Relaxed structures: R-3m RbTbS2(10-14) on R-3c AlF3(11-20)

3 cells of RbTbS2(10-14) on 3 of AlF3(11-20), with [20-2-1] along [1-102]; the film is strained by −0.5% and −4.4% in the plane and +1.1% along its normal. The learned potential PET-MAD placed the film on the substrate, for up to three pairs of terminations. DFT then relaxed up to 6 Å on each side of the interface, with the rest of the substrate held and the rest of the film rigid, and the same atoms of each slab alone.

The interface (48 Al, 144 F, 21 Rb, 42 S and 21 Tb atoms), relaxed in r2SCAN+rVV10:
276
Lattice="5.3924 6.9142 0 -9.5984 6.9142 0 0 0 53.76" pbc="T T F"
F -1.768 2.94 6.829
F -6.369 9.854 6.829
F -1.372 9.854 6.829
F -7.986 7.416 7.007
F -2.989 7.416 7.007
F 2.008 7.416 7.007
F -7.168 5.192 7.867
F -2.171 5.192 7.867
F 2.826 5.192 7.867
Al -2.268 3.441 8.307
Al -7.149 6.933 8.343
Al -2.152 6.933 8.343
Al 2.845 6.932 8.343
Al -6.869 10.355 8.307
Al -1.872 10.355 8.307
F -2.352 1.727 8.95
F -6.953 8.642 8.95
F -1.956 8.642 8.95
F -3.816 3.756 9.126
F 1.181 3.756 9.126
F -5.569 6.61 9.129
F -0.572 6.61 9.129
F 4.425 6.61 9.129
F -3.421 10.67 9.126
F -1.231 3.814 9.686
F -8.137 6.534 9.749
F -3.14 6.534 9.749
F 1.857 6.534 9.749
F -5.833 10.729 9.686
F -0.836 10.729 9.686
F 0.115 1.722 10.189
F -4.487 8.636 10.189
F 0.51 8.636 10.189
Al -4.775 3.446 10.648
Al 0.222 3.445 10.648
Al -4.38 10.36 10.648
Al -4.624 6.916 10.658
Al 0.373 6.916 10.658
Al 5.37 6.916 10.658
F -4.708 5.179 11.122
F 0.289 5.179 11.122
F -4.312 12.094 11.122
F -3.289 3.12 11.59
F 1.708 3.12 11.59
F -6.114 7.253 11.59
F -1.117 7.252 11.59
F 3.88 7.252 11.59
F -2.893 10.034 11.59
F -0.806 3.11 12.098
F -8.607 7.254 12.119
F -3.61 7.254 12.119
F 1.387 7.254 12.119
F -5.407 10.025 12.098
F -0.41 10.025 12.098
F -7.199 5.186 12.575
F -2.202 5.186 12.575
F 2.795 5.186 12.575
Al -2.301 3.457 13.059
Al 2.696 3.457 13.059
Al -7.1 6.914 13.059
Al -2.103 6.914 13.059
Al 2.894 6.914 13.059
Al -1.905 10.371 13.059
F -2.4 1.729 13.544
F -7.001 8.643 13.544
F -2.004 8.643 13.544
F -3.782 3.806 14.016
F 1.214 3.806 14.016
F -5.618 6.565 14.016
F -0.621 6.565 14.016
F 4.376 6.565 14.016
F -3.387 10.721 14.016
F -1.284 3.806 14.5
F -8.117 6.565 14.5
F -3.12 6.565 14.5
F 1.877 6.565 14.5
F -5.886 10.721 14.5
F -0.889 10.721 14.5
F 0.099 1.729 14.973
F -4.503 8.643 14.973
F 0.494 8.643 14.973
Al 0 0 15.457
Al -4.799 3.457 15.457
Al 0.198 3.457 15.457
Al -4.601 6.914 15.457
Al 0.395 6.914 15.457
Al -4.404 10.371 15.457
F -4.7 5.186 15.941
F 0.297 5.186 15.941
F -4.305 12.1 15.941
F -3.317 3.108 16.413
F 1.679 3.108 16.413
F -6.083 7.263 16.413
F -1.086 7.263 16.413
F 3.911 7.263 16.413
F -2.922 10.022 16.413
F -0.819 3.108 16.898
F -8.582 7.263 16.898
F -3.585 7.263 16.898
F 1.412 7.263 16.898
F -5.42 10.022 16.898
F -0.424 10.022 16.898
F -7.199 5.186 17.37
F -2.202 5.186 17.37
F 2.795 5.186 17.37
Al -2.301 3.457 17.854
Al 2.696 3.457 17.854
Al -7.1 6.914 17.854
Al -2.103 6.914 17.854
Al 2.894 6.914 17.854
Al -1.905 10.371 17.854
F -2.4 1.729 18.339
F -7.001 8.643 18.339
F -2.004 8.643 18.339
F -3.782 3.806 18.811
F 1.214 3.806 18.811
F -5.618 6.565 18.811
F -0.621 6.565 18.811
F 4.376 6.565 18.811
F -3.387 10.721 18.811
F -1.284 3.806 19.296
F -8.117 6.565 19.296
F -3.12 6.565 19.296
F 1.877 6.565 19.296
F -5.886 10.721 19.296
F -0.889 10.721 19.296
F 0.099 1.728 19.768
F -4.503 8.643 19.768
F 0.494 8.643 19.768
Al 0 0 20.252
Al -4.799 3.457 20.252
Al 0.198 3.457 20.252
Al -4.601 6.914 20.252
Al 0.395 6.914 20.252
Al -4.404 10.371 20.252
F -4.708 5.184 20.735
F 0.304 5.188 20.742
F -4.317 12.099 20.744
F -3.287 3.12 21.198
F 1.7 3.121 21.174
F -6.085 7.245 21.223
F -1.109 7.253 21.223
F 3.903 7.291 21.174
F -2.894 10.023 21.164
F -0.787 3.122 21.692
F -8.578 7.209 21.722
F -3.643 7.267 21.715
F 1.403 7.264 21.717
F -5.424 10.033 21.7
F -0.401 10.014 21.715
F -2.233 5.197 22.14
F 2.833 5.222 22.217
F -7.166 5.167 22.257
Al 2.914 6.963 22.616
Al -1.907 10.332 22.618
Al -2.22 3.488 22.66
Al 2.653 3.467 22.668
Al -7.055 6.92 22.708
Al -2.218 6.896 22.69
F -2.345 1.768 23.104
F -2.073 8.617 23.111
F -7.04 8.655 23.115
F -3.721 3.857 23.543
F 1.168 3.874 23.54
F -3.43 10.661 23.499
F -0.712 6.5 23.568
F 4.384 6.642 23.587
F -5.624 6.628 23.713
F 0.532 8.639 24.067
F -5.872 10.64 24.105
F -1.263 3.823 24.156
F -8.098 6.565 24.179
F -3.194 6.651 24.218
F 2.006 6.7 24.161
F -0.998 10.563 24.157
F 0.11 1.772 24.608
Al 0.383 7 24.799
Al 0.606 10.256 24.816
Al 0.003 0.034 24.976
Al -4.337 10.352 24.955
F -4.717 8.598 25.051
Al 0.283 3.554 25.207
F -4.849 4.96 25.413
Al -4.714 6.767 25.405
F -4.485 12.106 25.428
F 0.511 5.4 25.462
F 1.845 3.237 25.822
F -3.881 2.796 26.148
F -0.371 7.715 26.105
F -3.138 10.162 26.113
F -6.305 6.786 26.185
F -0.578 0.45 26.509
S -0.75 3.695 27.32
S -3.687 6.462 27.54
Rb 2.857 4.977 27.681
Tb -3.312 3.632 28.294
Tb -6.379 6.258 28.473
Tb 0.014 1.412 28.598
Rb -0.564 7.066 28.588
S -6.96 8.837 28.576
Rb -3.657 9.511 28.62
S -0.548 10.43 28.703
S 2.611 7.965 28.81
S -3.618 12.64 28.79
S -3.033 3.955 31.013
S 0.054 1.616 31.302
S -6.235 6.235 31.253
Rb 0.212 4.724 31.415
Rb -3.113 7.041 31.548
Tb 2.754 8.163 31.501
Tb -0.398 10.504 31.46
Tb -3.604 12.779 31.529
Rb -6.331 9.35 31.602
S 3.293 5.536 31.768
S 0.037 7.839 31.775
S -3.1 10.139 31.779
S 2.842 8.261 34.292
S -0.357 10.566 34.292
S -3.557 12.871 34.292
Rb 0.626 2.158 34.535
Rb -2.573 4.463 34.535
Tb 3.325 5.613 34.534
Rb -5.773 6.767 34.535
Tb 0.125 7.918 34.534
Tb -3.074 10.223 34.534
S 0.604 5.272 34.776
S -2.595 7.577 34.776
S -5.794 9.882 34.776
S 3.328 5.681 37.319
S 0.129 7.986 37.319
S -3.071 10.291 37.319
Rb -2.087 1.883 37.562
Rb -5.286 4.188 37.562
Tb 0.612 5.338 37.561
Rb -8.486 6.492 37.562
Tb -2.588 7.643 37.561
Tb -5.787 9.947 37.561
S 1.091 2.692 37.804
S -2.109 4.997 37.804
S -5.308 7.302 37.804
S 0.615 5.406 40.346
S -2.584 7.711 40.346
S -5.784 10.015 40.346
Tb 1.098 2.758 40.588
Tb -2.102 5.063 40.588
Rb 3.792 6.217 40.59
Tb -5.301 7.367 40.588
Rb 0.592 8.522 40.59
Rb -2.607 10.826 40.59
S -1.622 2.417 40.831
S -4.822 4.722 40.831
S -8.021 7.027 40.831
S 1.128 2.808 43.381
S -2.071 5.113 43.381
S -5.271 7.418 43.381
Tb -1.564 2.492 43.613
Tb -4.764 4.797 43.613
Rb 1.078 5.896 43.645
Tb -7.963 7.101 43.613
Rb -2.122 8.2 43.645
Rb -5.321 10.505 43.645
S 4.285 6.729 43.74
S 1.085 9.033 43.74
S -2.114 11.338 43.74
S -1.611 2.448 46.385
S -4.811 4.753 46.385
Tb 4.237 6.683 46.388
S -8.01 7.057 46.385
Tb 1.038 8.988 46.388
Tb -2.162 11.293 46.388
Rb 1.583 3.27 46.947
Rb -1.617 5.575 46.947
S 1.612 6.447 46.858
Rb -4.816 7.88 46.947
S -1.588 8.752 46.858
S -4.787 11.057 46.858

The strained slab of R-3m RbTbS2(10-14) alone (21 Rb, 42 S and 21 Tb atoms), relaxed in r2SCAN+rVV10:
84
Lattice="5.3924 6.9142 0 -9.5984 6.9142 0 0 0 32" pbc="T T F"
Rb 2.851 5.109 6.6
Rb -0.349 7.413 6.614
Rb -3.548 9.717 6.623
S -0.381 4.245 6.709
S -3.58 6.549 6.709
S -6.779 8.855 6.711
Tb 0.188 1.693 7.185
Tb -3.011 3.997 7.184
Tb -6.211 6.302 7.184
S 2.836 8.226 7.182
S -0.364 10.531 7.183
S -3.564 12.836 7.182
S 0.146 1.652 9.826
S -3.053 3.956 9.826
S -6.253 6.262 9.826
Rb 0.153 4.783 9.945
Rb -3.046 7.087 9.945
Rb -6.248 9.393 9.947
Tb 2.791 8.183 9.959
Tb -0.409 10.489 9.96
Tb -3.608 12.793 9.959
S 3.296 5.559 10.187
S 0.096 7.864 10.187
S -3.103 10.168 10.187
S 2.851 8.266 12.745
S -0.349 10.571 12.745
S -3.548 12.875 12.745
Rb 0.635 2.163 12.989
Rb -2.565 4.467 12.989
Tb 3.333 5.618 12.987
Rb -5.764 6.772 12.989
Tb 0.134 7.922 12.987
Tb -3.066 10.227 12.987
S 0.613 5.277 13.23
S -2.587 7.582 13.23
S -5.786 9.886 13.23
S 3.337 5.686 15.772
S 0.138 7.991 15.772
S -3.062 10.295 15.772
Rb -2.078 1.887 16.016
Rb -5.278 4.192 16.016
Tb 0.62 5.342 16.015
Rb -8.477 6.497 16.016
Tb -2.579 7.647 16.015
Tb -5.779 9.952 16.015
S 1.099 2.697 16.257
S -2.1 5.002 16.257
S -5.3 7.306 16.257
S 0.624 5.411 18.799
S -2.575 7.715 18.799
S -5.775 10.02 18.799
Tb 1.107 2.762 19.042
Tb -2.093 5.067 19.042
Rb 3.8 6.221 19.043
Tb -5.292 7.372 19.042
Rb 0.601 8.526 19.043
Rb -2.599 10.831 19.043
S -1.614 2.422 19.284
S -4.813 4.727 19.284
S -8.013 7.031 19.284
S 1.137 2.813 21.834
S -2.063 5.117 21.834
S -5.262 7.422 21.834
Tb -1.556 2.496 22.067
Tb -4.755 4.801 22.067
Rb 1.087 5.9 22.098
Tb -7.955 7.106 22.067
Rb -2.113 8.205 22.098
Rb -5.312 10.51 22.098
S 4.293 6.733 22.194
S 1.094 9.038 22.194
S -2.106 11.342 22.194
S -1.603 2.452 24.838
S -4.802 4.757 24.838
Tb 4.246 6.688 24.842
S -8.002 7.062 24.838
Tb 1.046 8.993 24.842
Tb -2.153 11.297 24.842
S 1.62 6.452 25.312
S -1.579 8.757 25.312
S -4.779 11.062 25.312
Rb 1.591 3.275 25.4
Rb -1.608 5.58 25.4
Rb -4.808 7.884 25.4
